Relaxed surfaces of Ba6Cd2Zn (Fmmm)

Miller indices refer to the conventional cell with roughly a = 6.0 Å, b = 15.6 Å, c = 17.9 Å. A slab's termination, or an adsorbate's site, needn't be the most stable one. Unless it was free, the lattice is the bulk crystal's, which may come from another functional.

A (010) slab (12 Ba, 4 Cd and 2 Zn atoms), relaxed in r2SCAN:
18
Lattice="5.9996 0 0 2.9998 8.9991 0 0 0 27.4828" pbc="T T F"
Ba 6 2.93 7.904
Ba 3 6.069 7.904
Ba 3 0 7.987
Zn 0 0 9.808
Cd 3 3.057 9.836
Cd 6 5.942 9.836
Ba 3 0 11.801
Ba 6 2.934 11.854
Ba 3 6.065 11.854
Ba 3 2.934 15.629
Ba 6 6.065 15.629
Ba 0 0 15.681
Cd 6 3.057 17.646
Cd 3 5.942 17.646
Zn 3 0 17.675
Ba 0 0 19.496
Ba 3 2.93 19.579
Ba 6 6.069 19.579

A (021) slab (18 Ba, 6 Cd and 3 Zn atoms), relaxed in r2SCAN:
27
Lattice="5.9996 0 0 2.9998 19.578 0 0 0 28.852" pbc="T T F"
Ba 5.997 1.748 7.949
Ba 5.998 18.663 9.267
Cd 2.997 2.497 9.768
Ba 2.999 16.087 10.316
Zn 5.999 0.005 10.887
Ba 5.998 3.463 11.536
Ba 5.999 13.198 11.497
Cd 5.998 16.664 12.178
Ba 2.998 0.669 12.739
Ba 3.001 10.562 12.656
Cd 2.999 14.097 13.249
Ba 6.001 7.895 13.708
Ba 2.998 17.643 13.959
Zn 6 11.305 14.426
Ba 3.002 4.967 14.893
Ba 5.998 14.715 15.144
Cd 3.001 8.513 15.603
Ba 6.001 2.363 16.113
Ba 2.999 12.048 16.196
Cd 6.001 5.946 16.674
Ba 6.002 19.147 17.316
Ba 6 9.412 17.355
Zn 3.001 3.027 17.965
Ba 3.001 6.523 18.536
Cd 6.002 0.535 19.084
Ba 6.001 3.947 19.585
Ba 3.002 1.284 20.903

A (153) slab (30 Ba, 10 Cd and 5 Zn atoms), relaxed in r2SCAN:
45
Lattice="12.7269 0 0 2.1208 13.1088 0 0 0 26.5505" pbc="T T F"
Ba 4.201 5.362 7.973
Ba 12.725 5.424 8.052
Ba 8.532 5.615 8.064
Ba 0.035 0.132 8.623
Ba 4.209 0.171 8.553
Cd 10.504 2.763 8.706
Ba 10.6 13.057 8.689
Zn 2.095 2.791 8.842
Cd 6.491 2.792 8.755
Ba 12.683 9.041 10.372
Ba 4.286 9.117 10.411
Ba 8.478 9.078 10.492
Cd 2.166 6.219 10.78
Cd 6.314 6.193 10.755
Zn 10.612 6.236 10.752
Ba 4.22 3.326 11.321
Ba 12.701 3.413 11.291
Ba 8.538 3.451 11.399
Ba 8.443 12.512 12.836
Ba 4.244 12.493 12.872
Ba 12.77 12.57 12.878
Cd 2.08 9.638 13.251
Zn 6.363 9.677 13.275
Cd 10.646 9.715 13.299
Ba 4.283 6.841 13.715
Ba 12.683 6.783 13.673
Ba 8.482 6.86 13.678
Ba 2.068 2.794 15.152
Ba 6.386 2.918 15.229
Ba 10.631 2.831 15.259
Cd 8.439 0.025 15.771
Zn 12.721 0.008 15.799
Cd 4.292 0.051 15.796
Ba 8.441 10.236 16.14
Ba 4.249 10.275 16.058
Ba 12.77 10.313 16.179
Zn 8.511 3.453 17.708
Cd 4.115 3.452 17.795
Cd 12.828 3.481 17.844
Ba 10.57 6.113 17.927
Ba 2.127 6.296 17.861
Ba 6.397 6.073 17.998
Ba 2.074 0.629 18.486
Ba 10.608 0.821 18.499
Ba 6.404 0.883 18.578
